Relaxed structures from a DFT study of gaseous Ru(allyl)I(CO)2; name: (allyl)dicarbonyliodoruthenium

They can include metastable forms and fragments. An ion may have rearranged or come apart. Learned potentials proposed many of the starting structures.

The neutral form of Ru(allyl)I(CO)2 (5 C, 5 H, 1 I, 2 O and 1 Ru atoms, singlet), relaxed in ωB97X-D3(BJ):
14
pbc="F F F"
Ru -0.357 0.198 0.606
C -0.969 0.054 -1.499
C 0.363 -0.387 -1.375
C 0.689 -1.392 -0.422
H -1.208 0.938 -2.093
H -1.792 -0.664 -1.377
H 1.167 0.232 -1.787
H 1.739 -1.634 -0.238
H -0.004 -2.234 -0.285
I -2.476 1.597 1.235
C 0.07 -0.198 2.437
O 0.328 -0.451 3.516
C 0.853 1.534 0.639
O 1.597 2.406 0.643

The cation of Ru(allyl)I(CO)2 (5 C, 5 H, 1 I, 2 O and 1 Ru atoms, charge +1, doublet), relaxed in ωB97X-D3(BJ):
14
pbc="F F F"
Ru -0.569 0.273 0.513
C -0.647 -1.396 -0.938
C 0.615 -0.77 -1.031
C 0.672 0.627 -1.246
H -0.721 -2.44 -0.623
H -1.477 -1.03 -1.559
H 1.509 -1.301 -0.685
H -0.069 1.097 -1.909
H 1.633 1.144 -1.182
I -2.603 -0.435 1.813
C 0.623 -0.343 1.754
O 1.351 -0.749 2.525
C -0.259 2.131 1.125
O -0.058 3.193 1.443

The anion of Ru(allyl)I(CO)2 (5 C, 5 H, 1 I, 2 O and 1 Ru atoms, charge -1, doublet), relaxed in ωB97X-D3(BJ):
14
pbc="F F F"
Ru 0.438 -0.41 -0.303
C 0.236 1.323 1.106
C -1.023 0.996 0.552
C -1.587 -0.295 0.655
H 0.553 0.871 2.054
H 0.673 2.298 0.873
H -1.428 1.666 -0.213
H -2.497 -0.516 0.091
H -1.43 -0.892 1.563
I -0.045 0.842 -2.756
C 0.253 -2.124 -1.032
O 0.115 -3.187 -1.463
C 2.296 -0.321 -0.513
O 3.445 -0.252 -0.616
